Relaxed point defects in LaWO4Cl (P21/c)

Each is one defect in a periodic cell, named by the atoms that it adds and removes. Nearby atoms may have rearranged, and its site needn't be the most stable one. Unless it was free, the lattice is the bulk crystal's, which may come from another functional.

F in place of one O atom (Cl8FLa8O31W8, charge +1), loosely relaxed in r2SCAN:
56
Lattice="0.0155 5.9663 -7.8163 -0.0155 5.9663 7.8163 9.7019 5.9663 0.0147" pbc="T T T"
La 2.008 7.775 -6.859
O 2.638 6.06 -5.133
O 5.192 10.388 -4.953
La 7.697 10.772 -4.887
Cl 9.499 13.358 -4.901
O 2.601 8.858 -4.702
W 3.463 10.455 -4.702
O 7.114 9.029 -3.194
O 3.369 4.839 -2.983
La 1.998 7.152 -2.965
O 4.497 7.472 -2.951
Cl 0.258 4.556 -2.938
O 3.352 10.814 -2.91
W 6.249 7.485 -2.737
O 7.077 11.818 -2.712
W 6.252 13.448 -2.734
O 2.644 8.854 -1.253
O 2.631 2.893 -1.178
W 3.454 4.506 -1.189
Cl 9.493 7.536 -1.012
O 6.378 7.847 -0.959
La 7.705 10.119 -0.97
O 5.202 10.494 -0.98
Cl 9.504 13.496 -1.002
O 6.379 13.804 -0.957
O 5.18 4.5 -0.905
W 3.457 10.44 -0.919
O 2.586 12.026 -0.764
O 2.583 6.026 -0.732
O 7.121 5.904 0.718
O 7.109 11.862 0.721
F 3.289 4.09 0.981
Cl 0.237 4.398 0.975
O 4.492 7.477 0.953
La 2.006 7.739 0.952
O 3.311 10.066 0.957
Cl 0.235 10.363 0.971
O 4.49 13.419 0.961
W 6.244 7.44 1.172
O 7.077 9.063 1.202
W 6.241 13.404 1.176
O 7.083 15.025 1.203
O 2.628 6.033 2.65
W 3.449 10.417 2.829
O 5.195 10.399 2.903
La 7.693 10.774 2.941
Cl 9.502 13.346 2.917
O 6.362 7.075 2.951
O 6.373 13.044 2.955
O 2.589 8.855 3.166
O 7.1 9.024 4.628
Cl 0.236 4.551 4.876
La 1.998 7.147 4.882
O 4.482 7.472 4.869
O 7.048 11.816 5.116
La 7.665 10.113 6.856

F in place of one O atom (Cl8FLa8O31W8, atomic moments summing to 0.9 μB), loosely relaxed in r2SCAN:
56
Lattice="0.0155 5.9663 -7.8163 -0.0155 5.9663 7.8163 9.7019 5.9663 0.0147" pbc="T T T"
La 2.018 7.685 -6.86
O 2.593 6.077 -5.091
O 5.204 10.389 -4.964
La 7.692 10.772 -4.884
Cl 9.469 13.356 -4.891
O 2.588 8.855 -4.718
W 3.466 10.452 -4.712
O 7.119 9.029 -3.192
O 3.378 4.813 -2.966
La 2.019 7.178 -2.958
Cl 0.239 4.555 -2.932
O 4.507 7.477 -2.948
O 3.371 10.793 -2.923
W 6.257 7.485 -2.733
O 7.083 11.819 -2.716
W 6.258 13.448 -2.731
O 2.616 2.886 -1.171
W 3.455 4.499 -1.174
O 2.599 8.844 -1.23
Cl 9.466 7.542 -1.024
O 6.382 7.841 -0.955
La 7.699 10.122 -0.967
O 5.237 10.493 -0.983
Cl 9.476 13.5 -0.996
O 6.379 13.799 -0.953
O 5.192 4.491 -0.908
W 3.482 10.441 -0.925
O 2.547 12.042 -0.803
O 2.578 6.026 -0.731
O 7.123 5.902 0.721
O 7.12 11.865 0.727
F 3.297 4.076 0.974
Cl 0.221 4.378 0.974
O 4.503 7.473 0.951
La 2.029 7.784 0.951
O 3.339 10.119 0.958
Cl 0.216 10.394 0.97
O 4.502 13.409 0.961
W 6.25 7.441 1.175
O 7.082 9.062 1.201
W 6.25 13.402 1.18
O 7.089 15.025 1.2
O 2.621 6.03 2.64
W 3.473 10.42 2.837
O 5.228 10.409 2.914
La 7.691 10.769 2.94
Cl 9.477 13.337 2.902
O 6.364 7.078 2.954
O 6.377 13.051 2.96
O 2.545 8.843 3.139
O 7.108 9.022 4.635
Cl 0.218 4.548 4.87
La 2.012 7.177 4.87
O 4.493 7.482 4.862
O 7.051 11.815 5.117
La 7.665 10.114 6.855
